Relaxed surfaces of YCuIn2 (Cmcm)

Miller indices refer to the conventional cell with roughly a = 4.3 Å, b = 10.6 Å, c = 7.5 Å. A slab's termination, or an adsorbate's site, needn't be the most stable one. Unless it was free, the lattice is the bulk crystal's, which may come from another functional.

A (132) slab (10 Cu, 20 In and 10 Y atoms), relaxed in r2SCAN+rVV10:
40
Lattice="8.4654 0 0 -1.6595 9.0798 0 0 0 25.2982" pbc="T T F"
Y 3.859 1.274 7.955
In 1.226 7.306 7.982
In 0.764 2.56 8.056
In 6.079 3.549 8.091
Cu 7 1.126 8.228
In 4.186 7.829 8.422
Cu -0.123 5.079 8.689
Y 2.915 4.772 8.846
Y -1.148 8.657 9.583
In 5.935 5.822 9.838
Cu 1.905 8.615 10.325
In 5.761 1.035 10.548
In 2.438 1.922 10.633
Cu 4.752 3.487 10.741
In 0.823 6.201 10.907
Y -0.545 3.32 11.031
Y 3.907 7.134 11.909
Cu 6.997 6.77 12.16
In 2.617 4.264 12.292
In 7.77 0.252 12.571
In 0.612 8.513 12.728
In 5.764 4.501 13.006
Cu 1.384 1.995 13.138
Y 4.475 1.631 13.389
Y 0.461 5.445 14.267
In 7.558 2.564 14.391
Cu 3.629 5.277 14.557
In 5.943 6.842 14.665
In 2.621 7.729 14.75
Cu 6.477 0.15 14.973
In 2.446 2.943 15.46
Y 1.064 0.108 15.715
Y 5.467 3.992 16.452
Cu 0.039 3.686 16.609
In 4.195 0.935 16.877
Cu 1.381 7.638 17.07
In 2.302 5.215 17.208
In -0.848 6.205 17.242
In 7.155 1.459 17.316
Y 4.522 7.49 17.344

A (112) slab (8 Cu, 16 In and 8 Y atoms), relaxed in r2SCAN+rVV10:
32
Lattice="5.7665 0 0 -2.4362 10.8476 0 0 0 24.6431" pbc="T T F"
In 2.627 1.892 7.507
In -1.406 7.925 7.956
Y 4.175 4.67 8.125
Cu -1.14 10.566 8.053
In 1.416 6.419 8.19
Y 1.595 9.695 8.436
In -0.319 1.642 8.76
Cu 1.29 3.865 8.876
Cu 2.794 7.452 10.357
In -1.399 9.65 10.462
Y 2.554 1.611 10.74
In 2.731 4.792 10.898
Y -0.14 6.629 11.018
In -0.319 3.459 11.055
Cu 5.381 0.789 11.546
In 1.384 9.362 11.616
In 2.718 6.762 13.027
Cu 1.156 4.487 13.097
In 1.09 1.818 13.588
Y -1.525 9.495 13.625
In 3.807 0.485 13.745
Y 3.984 3.666 13.903
In -0.267 6.474 14.181
Cu 1.307 8.673 14.286
Cu 5.247 1.412 15.767
In 1.09 3.635 15.883
Y 2.506 6.429 16.207
Y 2.363 0.607 16.518
In 2.685 9.705 16.453
Cu -0.525 5.558 16.59
In -0.259 8.199 16.688
In 3.911 3.384 17.136

A (113) slab (10 Cu, 20 In and 10 Y atoms), relaxed in r2SCAN+rVV10:
40
Lattice="5.7665 0 0 -0.771 14.1361 0 0 0 24.9021" pbc="T T F"
In 4.746 10.401 7.872
Y 3.394 13.369 7.914
In 1.387 1.073 8.125
In 4.366 2.592 8.107
In 0.073 7.57 8.421
Cu 0.437 12.641 8.56
Cu 4.635 5.24 8.709
Y 1.629 4.288 8.883
Y 1.802 10.118 9.566
In 2.974 7.028 9.687
Cu 2.834 1.657 10.395
Cu 4.604 9.121 10.391
In 4.686 11.767 10.576
In 1.979 13.081 10.622
In 4.406 3.8 10.852
Y 5.642 0.74 10.981
Y 0.11 6.588 11.518
In 1.391 3.319 11.92
Cu 2.915 5.581 12.15
In 2.978 8.309 12.368
In 0.352 9.689 12.534
Cu 0.416 12.417 12.752
In 2.711 0.543 12.982
Y 3.22 11.41 13.385
Y 4.226 3.121 13.921
In 5.462 0.062 14.05
In 1.351 4.917 14.28
In 4.411 6.231 14.326
Cu 1.267 2.204 14.507
Cu 4.493 8.877 14.511
In 0.357 10.97 15.215
Y 1.529 7.88 15.336
Y 1.702 13.71 16.019
Cu 4.462 12.758 16.193
Cu 2.893 5.357 16.342
In 3.258 10.428 16.481
In 5.502 1.27 16.795
In 2.714 2.789 16.777
Y -0.064 4.629 16.988
In 4.35 7.597 17.03

A (021) slab (6 Cu, 12 In and 6 Y atoms), relaxed in r2SCAN+rVV10:
24
Lattice="4.3823 0 0 2.1912 8.9663 0 0 0 27.2718" pbc="T T F"
Y 4.382 1.476 7.86
In 4.382 8.219 8.172
In 2.191 3.961 8.418
Cu 2.191 6.756 8.705
In 4.382 5.76 9.855
Cu 4.382 3.108 10.211
In 2.191 1.539 10.315
Y 2.191 8.322 11.027
Y 2.191 4.474 11.876
In 4.382 2.294 12.717
In 4.382 6.934 12.815
Cu 2.191 0.653 12.929
Cu 2.191 6.247 14.343
In 2.191 8.932 14.457
In 4.382 4.605 14.555
Y 2.191 2.426 15.396
Y 4.382 7.544 16.245
In 2.191 5.361 16.956
Cu 4.382 3.792 17.061
In 4.382 1.14 17.417
Cu 2.191 0.144 18.567
In 2.191 2.939 18.854
In 2.191 7.647 19.099
Y 4.382 5.424 19.412

A (223) slab (14 Cu, 28 In and 14 Y atoms), relaxed in r2SCAN+rVV10:
56
Lattice="5.7665 0 0 -0.771 18.8589 0 0 0 26.6645" pbc="T T F"
Cu 2.898 3.422 8.146
In 2.699 0.795 8.355
In 1.243 5.32 8.473
Y 5.649 2.543 8.635
In 0.213 13.688 8.628
In 4.754 18.196 8.763
Y 1.758 16.475 8.917
Cu 4.661 11.618 9.486
In 4.395 9.009 9.713
Cu 4.643 15.787 9.777
Y 1.635 10.818 9.958
In 3.033 13.606 9.962
Y 4.15 5.734 10.129
In 1.386 7.6 10.147
In 2.663 2.926 10.65
Cu 1.088 0.731 10.764
Cu 1.133 5.053 11.329
Y 3.934 0 11.511
In 0.293 17.019 11.653
In 5.444 2.795 11.801
Y 0.134 13.825 11.877
In 4.387 11.014 11.996
In 3.028 15.715 11.99
Cu 2.82 8.819 12.12
Cu 2.954 13.122 12.797
Y -0.107 8.087 12.879
In 2.78 6.261 13.026
In 1.397 10.89 13.161
In 1.039 0.408 13.503
In 5.423 5.037 13.639
Y 2.543 3.211 13.786
Cu 4.478 17.035 13.868
Cu 5.383 2.479 14.545
In 3.816 0.284 14.668
In 4.404 14.442 14.675
Y 1.531 16.332 14.788
In 2.759 8.503 14.864
In 1.372 13.138 15.012
Y 4.269 11.298 15.154
Cu 1.303 6.245 15.336
Cu 1.349 10.567 15.901
In -0.227 8.372 16.015
In 1.05 3.698 16.518
Y 4.053 5.564 16.536
Y 0.801 0.48 16.706
In 4.399 16.551 16.703
Cu 2.789 14.37 16.888
In 3.807 2.289 16.952
Cu 2.77 18.539 17.178
Y -0.093 13.682 17.747
In 2.677 11.961 17.902
Y 2.554 8.755 18.029
In 1.452 16.469 18.037
In 1.193 5.978 18.192
In -0.263 10.503 18.309
Cu 5.305 7.876 18.518

A (153) slab (14 Cu, 28 In and 14 Y atoms), relaxed in r2SCAN+rVV10:
56
Lattice="9.2302 0 0 0.4817 12.1758 0 0 0 25.6598" pbc="T T F"
In 5.861 0.376 7.82
In 1.787 11.395 7.828
Y 4.559 9.782 8.012
Cu 8.442 0.794 8.315
In 6.465 7.311 8.635
In 1.782 8.413 8.759
Cu 3.927 6.839 8.888
Y 8.219 10.218 8.867
In 0.266 3.121 9.13
In 4.91 4.378 9.052
Y 3.119 1.552 9.177
Cu 7.545 4.95 9.659
Cu 2.902 10.83 10.24
Y 6.745 2.097 10.39
In 8.748 7.301 10.388
Y 2.059 5.396 10.492
In 5.463 11.45 10.507
In 0.299 0.281 10.643
In 4.06 8.503 10.916
Cu 6.687 9.014 11.082
Cu 1.379 2.538 11.608
Y 5.88 6.017 11.776
In 3.952 3.162 11.853
In 8.528 4.205 12.028
Y 1.113 9.436 12.102
In 7.786 11.299 12.19
In 2.636 0.279 12.461
Cu 5.245 0.791 12.772
Cu 0.327 6.51 12.888
In 2.935 7.022 13.199
In 7.498 8.178 13.47
In 6.273 3.096 13.632
Y 4.941 10.041 13.557
In 1.62 4.139 13.807
Y 8.921 1.284 13.884
Cu 4.193 4.763 14.051
Cu 8.596 10.463 14.578
In 1.994 10.974 14.743
In 5.272 7.02 15.017
Y 3.513 1.905 15.168
In 0.59 8.027 15.153
In 6.054 0 15.271
Y 8.057 5.204 15.27
Cu 3.151 8.647 15.42
Cu 7.257 2.351 16.001
In 5.306 4.18 16.53
Y 2.453 5.748 16.482
In 0.662 2.922 16.608
Cu 1.645 0.462 16.772
Y 7.064 9.259 16.793
In 4.271 11.063 16.9
In 8.818 12.166 17.025
Cu 6.36 6.507 17.345
Y 1.495 9.695 17.648
In 8.941 6.925 17.84
In 4.266 8.082 17.832

A (061) slab (12 Cu, 24 In and 12 Y atoms), relaxed in r2SCAN+rVV10:
48
Lattice="4.3823 0 0 2.1912 22.2697 0 0 0 25.6715" pbc="T T F"
In 4.382 19.444 7.955
Cu 2.191 17.949 8.068
In 2.191 8.61 8.339
Y 2.191 21.535 8.399
In 4.382 16.584 8.613
In 2.191 5.646 8.915
Y 4.382 3.418 9.042
Cu 4.382 7.072 9.517
Cu 2.191 10.989 9.534
In 4.382 12.45 9.523
In 2.191 1.3 9.846
Y 2.191 14.667 9.801
In 4.382 9.629 10.351
Y 2.191 18.525 10.705
In 4.382 20.77 10.783
Cu 2.191 3.747 11.109
Cu 4.382 0.086 11.205
In 4.382 5.356 11.55
Y 2.191 7.669 11.652
In 4.382 16.558 11.696
In 4.382 2.532 12.246
Y 2.191 11.497 12.286
In 4.382 13.744 12.326
Cu 2.191 15.339 12.789
Cu 4.382 19.038 12.882
In 2.191 20.634 13.346
Y 2.191 0.611 13.386
In 4.382 9.576 13.426
Y 2.191 4.439 14.019
In 2.191 17.819 13.975
In 4.382 6.752 14.122
Cu 4.382 12.022 14.466
Cu 2.191 8.36 14.563
In 2.191 13.607 14.889
Y 4.382 15.853 14.967
In 4.382 2.479 15.32
In 2.191 10.808 15.826
Y 4.382 19.71 15.871
Cu 2.191 1.119 16.137
In 2.191 21.927 16.149
Cu 4.382 5.036 16.154
Y 4.382 8.69 16.629
In 2.191 6.461 16.757
In 2.191 17.793 17.059
In 2.191 3.497 17.333
Y 4.382 12.842 17.272
Cu 4.382 16.428 17.604
In 2.191 14.933 17.717

A (133) slab (12 Cu, 24 In and 12 Y atoms), relaxed in r2SCAN+rVV10:
48
Lattice="8.4654 0 0 1.7434 10.9803 0 0 0 26.2864" pbc="T T F"
Y 5.69 10.752 7.918
In 7.562 8.191 8.103
In 0.85 0.954 8.263
Cu 8.773 10.622 8.33
In 6.014 2.035 8.502
In 0.982 5.722 8.951
Cu 8.336 3.298 9.329
Y 2.879 3.127 9.44
Y 2.178 8.752 9.39
In 4.113 6.151 9.707
Cu 5.287 8.541 9.75
In 7.404 10.039 10.518
In 4.247 10.845 10.645
In 6 3.906 10.661
Cu 4.718 1.498 11.125
Y 7.254 6.802 11.182
Y 7.925 1.123 11.29
Cu 1.902 6.491 11.545
In 0.767 4.036 11.723
In 4.111 7.973 12.136
In 9.424 8.838 12.351
In 2.561 1.826 12.771
Y 3.903 4.694 12.861
Cu 3.143 10.356 13.096
Cu 6.982 4.399 13.19
Y 6.222 10.062 13.426
In 5.82 1.95 13.516
In 9.166 5.918 13.935
In 6.014 6.783 14.15
In 9.358 10.72 14.563
Cu 8.223 8.264 14.741
Y 0.456 2.652 14.996
Y 2.871 7.954 15.105
Cu 3.663 2.277 15.162
In 5.878 3.911 15.641
In 4.125 10.85 15.626
In 2.721 4.717 15.768
Cu 4.838 6.215 16.536
In 6.012 8.605 16.58
Y 5.503 0.649 16.847
Y 7.947 6.004 16.896
Cu 8.511 0.478 16.958
In 9.143 9.034 17.335
In 2.367 1.741 17.785
In 7.532 2.822 18.023
Cu 1.352 4.134 17.956
In 2.563 6.565 18.184
Y 4.435 4.004 18.369
